Relaxed point defects in Pd2RhBi (Pmma)

Each is one defect in a periodic cell, named by the atoms that it adds and removes. Nearby atoms may have rearranged, and its site needn't be the most stable one. Unless it was free, the lattice is the bulk crystal's, which may come from another functional.

One Rh vacancy (Bi16Pd32Rh15), relaxed in r2SCAN+rVV10:
63
Lattice="9.3103 -5.9197 0 -18.6206 0 0 -9.3103 11.8394 -9.5587" pbc="T T T"
Pd -18.626 5.934 -9.543
Pd -13.96 5.934 -9.543
Bi -23.288 8.899 -9.547
Bi -9.298 8.899 -9.547
Rh -20.984 7.402 -9.044
Rh -11.602 7.402 -9.044
Rh -20.951 10.362 -9
Rh -11.635 10.362 -9
Bi -6.983 5.894 -7.722
Bi -16.293 5.945 -7.644
Pd -16.293 8.822 -7.581
Pd -6.983 8.9 -7.648
Pd -9.307 4.423 -7.169
Pd -4.659 4.423 -7.169
Pd -18.618 7.392 -7.161
Pd -13.968 7.392 -7.161
Pd -9.298 7.391 -7.18
Pd -4.667 7.391 -7.18
Pd -18.638 4.451 -7.14
Pd -13.948 4.451 -7.14
Pd -11.63 2.926 -6.703
Pd -2.336 2.926 -6.703
Bi -20.954 5.922 -6.643
Bi -11.633 5.922 -6.643
Rh 2.328 1.473 -5.361
Rh -16.293 4.396 -5.334
Rh -6.983 4.45 -5.337
Pd -9.25 0.056 -4.765
Pd -4.716 0.056 -4.765
Bi -9.27 2.935 -4.77
Bi -4.696 2.935 -4.77
Bi -13.947 2.951 -4.783
Bi -0.018 2.951 -4.783
Pd -9.291 5.913 -4.786
Pd -4.675 5.913 -4.786
Rh -20.982 4.408 -4.271
Rh -11.604 4.408 -4.271
Rh -11.634 1.451 -4.222
Rh -2.332 1.451 -4.222
Bi -6.983 0.018 -2.949
Bi 2.328 0.003 -2.909
Pd -16.293 2.941 -2.896
Pd -6.983 2.909 -2.891
Pd -9.307 -1.477 -2.415
Pd -4.658 -1.477 -2.415
Pd 0.02 -1.481 -2.381
Pd 4.635 -1.481 -2.381
Pd -13.958 1.472 -2.392
Pd -9.324 1.48 -2.359
Pd -4.641 1.48 -2.359
Pd -0.007 1.472 -2.392
Pd -11.635 -2.945 -1.922
Pd -2.331 -2.945 -1.922
Bi -11.644 -0.022 -1.874
Bi -2.321 -0.022 -1.874
Rh -6.983 -1.471 -0.598
Rh -6.983 -4.404 -0.54
Rh 2.328 -4.427 -0.534
Rh 2.328 -1.439 -0.524
Bi -9.316 -2.958 -0.007
Bi -4.649 -2.958 -0.007
Pd -9.301 -0.02 -0.004
Pd -4.665 -0.02 -0.004

One Pd vacancy (Bi16Pd31Rh16), relaxed in r2SCAN+rVV10:
63
Lattice="9.3103 -5.9197 0 -18.6206 0 0 -9.3103 11.8394 -9.5587" pbc="T T T"
Bi -23.293 8.892 -9.556
Bi -13.968 8.882 -9.552
Pd -13.97 11.832 -9.557
Pd -18.604 5.946 -9.502
Pd -13.991 5.913 -9.549
Bi -18.628 8.84 -9.459
Rh -20.956 7.414 -9.067
Rh -11.658 7.404 -9.006
Rh -20.961 10.367 -8.988
Rh -11.624 10.364 -9.021
Bi -6.963 5.929 -7.703
Bi -16.388 5.974 -7.642
Pd -16.37 8.836 -7.632
Pd -6.978 8.88 -7.645
Pd 0 4.409 -7.169
Pd -13.996 4.454 -7.169
Pd -9.31 4.483 -7.169
Pd -4.625 4.454 -7.169
Pd -23.239 7.405 -7.166
Pd -14.002 7.405 -7.172
Pd -9.31 7.4 -7.169
Pd -11.561 2.916 -6.706
Pd -2.332 2.96 -6.693
Bi -20.853 5.974 -6.696
Bi -11.658 5.929 -6.635
Rh -6.975 1.494 -5.271
Rh 2.348 1.484 -5.332
Rh -16.307 4.444 -5.317
Rh -6.97 4.447 -5.349
Bi -9.303 2.92 -4.879
Pd 0.013 0.01 -4.77
Bi -18.612 2.95 -4.756
Bi -13.963 2.962 -4.786
Bi -4.638 2.973 -4.782
Pd -23.25 5.913 -4.789
Pd -18.637 5.946 -4.836
Pd -13.961 5.913 -4.781
Rh -11.62 4.41 -4.264
Rh -11.647 1.47 -4.236
Rh -2.328 1.487 -4.221
Rh -20.922 4.453 -4.245
Bi -6.984 -0.017 -2.896
Bi 2.319 0.001 -2.922
Pd -16.297 2.952 -2.854
Pd -6.975 2.984 -2.869
Pd -13.965 -1.466 -2.39
Pd -9.307 -1.496 -2.354
Pd -4.655 -1.483 -2.39
Pd -0.003 -1.496 -2.426
Pd -13.965 1.474 -2.39
Pd -9.295 1.478 -2.442
Pd -4.655 1.479 -2.39
Pd -18.636 1.478 -2.338
Pd -2.323 -2.967 -1.925
Pd -11.646 -2.936 -1.911
Bi -11.63 0.001 -1.857
Bi -2.326 -0.017 -1.883
Rh 2.328 -4.433 -0.558
Rh -6.973 -4.449 -0.543
Rh -7.001 -1.51 -0.515
Rh 2.301 -1.467 -0.534
Bi -0.009 -2.97 -0.023
Pd -9.323 0.01 -0.009

One Bi vacancy (Bi15Pd32Rh16), relaxed in r2SCAN+rVV10:
63
Lattice="9.3103 -5.9197 0 -18.6206 0 0 -9.3103 11.8394 -9.5587" pbc="T T T"
Pd -13.941 5.965 -9.517
Bi -13.925 8.783 -9.529
Pd -18.488 5.914 -9.367
Pd -9.222 5.898 -9.417
Bi -18.507 8.84 -9.385
Bi -9.195 8.936 -9.404
Rh -20.861 7.396 -9.089
Rh -11.522 7.429 -9.132
Rh -20.869 10.333 -9.077
Rh -11.546 10.364 -9.037
Pd -16.197 5.942 -7.636
Bi -7.019 5.9 -7.65
Pd -16.18 8.695 -7.586
Pd -7.013 9.026 -7.585
Pd -4.713 7.405 -7.361
Pd -13.97 4.425 -7.256
Pd -4.663 4.477 -7.321
Pd -9.37 4.433 -7.021
Pd -18.59 4.494 -6.981
Pd -18.543 7.372 -6.999
Pd -9.347 7.414 -7.037
Bi -11.74 5.973 -6.781
Pd -11.672 2.912 -6.747
Pd -2.412 2.923 -6.748
Bi -20.935 5.944 -6.695
Rh 2.368 1.501 -5.336
Rh -6.929 4.428 -5.33
Rh -16.21 4.519 -5.255
Rh -6.978 1.443 -5.23
Bi -4.64 2.92 -4.995
Pd -13.931 6.002 -4.986
Bi -13.931 2.94 -4.879
Pd -4.598 5.951 -4.917
Pd 0.039 -0.003 -4.669
Bi -18.571 2.966 -4.662
Bi -9.297 2.974 -4.652
Pd -9.258 -0.008 -4.61
Rh -2.277 1.475 -4.288
Rh -20.923 4.423 -4.308
Rh -11.643 4.473 -4.33
Rh -11.587 1.479 -4.233
Bi 2.275 0.007 -2.941
Bi -7.066 -0.002 -2.777
Pd -16.381 2.928 -2.814
Pd -7.087 2.984 -2.817
Pd -4.752 -1.489 -2.552
Pd 4.585 -1.484 -2.581
Pd -4.746 1.493 -2.577
Pd -14.016 1.47 -2.46
Pd -9.388 -1.503 -2.2
Pd -0.079 -1.455 -2.214
Pd -18.707 1.468 -2.208
Pd -9.407 1.496 -2.185
Pd -11.741 -2.966 -1.977
Pd -2.433 -2.906 -1.951
Bi -11.721 -0.026 -1.903
Bi -2.407 -0.005 -1.926
Rh -6.943 -4.536 -0.509
Rh 2.396 -4.408 -0.456
Rh -6.891 -1.546 -0.455
Rh 2.398 -1.382 -0.519
Pd -4.579 -0.017 -0.152
Bi 4.692 -2.914 -0.115
